Relaxed crystal structures

Nb3SeCl7 (P3m1), relaxed in r2SCAN+rVV10:
{"group": "P3m1", "cell": {"a": 6.828, "c": 6.239}, "sites": [["Nb", "3d", 0.1394, 0.8606, 0], ["Se", "1a", 0, 0, 0.3031], ["Cl", "1b", "1/3", "2/3", 0.7809], ["Cl", "3d", 0.5001, 0.4999, 0.2138], ["Cl", "3d", 0.8317, 0.1683, 0.7497]]}

CsNbCl6 (F-43m), relaxed in r2SCAN+rVV10:
{"group": "F-43m", "cell": {"a": 10.108}, "sites": [["Nb", "4a", 0, 0, 0], ["Cs", "4c", 0.25, 0.25, 0.25], ["Cl", "24f", 0.2342, 0, 0]]}

KNbCl6 (P312), relaxed in r2SCAN+rVV10:
{"group": "P312", "cell": {"a": 7.24, "c": 5.818}, "sites": [["Nb", "1a", 0, 0, 0], ["K", "1c", "1/3", "2/3", 0], ["Cl", "6l", 0.2701, 0.0085, 0.2369]]}

NaNbCl6 (P312), relaxed in r2SCAN+rVV10:
{"group": "P312", "cell": {"a": 6.305, "c": 5.915}, "sites": [["Nb", "1a", 0, 0, 0], ["Na", "1d", "1/3", "2/3", 0.5], ["Cl", "6l", 0.3131, 0.0127, 0.2296]]}

LiNbCl6 (R3), relaxed in r2SCAN+rVV10:
{"group": "R3", "cell": {"a": 6.196, "c": 17.142}, "sites": [["Nb", "3a", 0, 0, 0], ["Li", "3a", 0, 0, 0.3324], ["Cl", "9b", 0.3056, -0.0109, 0.08], ["Cl", "9b", 0.686, -0.0054, 0.92]]}

NaNbCl6 (C2), relaxed in r2SCAN+rVV10:
{"group": "C2", "cell": {"a": 6.53, "b": 11.461, "c": 6.149, "beta": 111.38}, "sites": [["Nb", "2a", 0, 0, 0], ["Na", "2a", 0, 0.3292, 0], ["Cl", "4c", 0.7786, 0.003, 0.23], ["Cl", "4c", 0.2289, 0.144, 0.2476], ["Cl", "4c", 0.2233, 0.8528, 0.2446]]}

NaNbCl6 (P312), relaxed in r2SCAN+rVV10:
{"group": "P312", "cell": {"a": 6.549, "c": 5.775}, "sites": [["Nb", "1a", 0, 0, 0], ["Na", "1c", "1/3", "2/3", 0], ["Cl", "6l", 0.2966, 0.0051, 0.239]]}

CsNbCl6 (P63mc), relaxed in r2SCAN+rVV10:
{"group": "P6_3mc", "cell": {"a": 7.144, "c": 11.715}, "sites": [["Nb", "2b", "1/3", "2/3", 0], ["Cs", "2b", "1/3", "2/3", 0.3745], ["Cl", "6c", 0.4895, 0.5105, 0.1166], ["Cl", "6c", 0.177, 0.823, 0.8834]]}
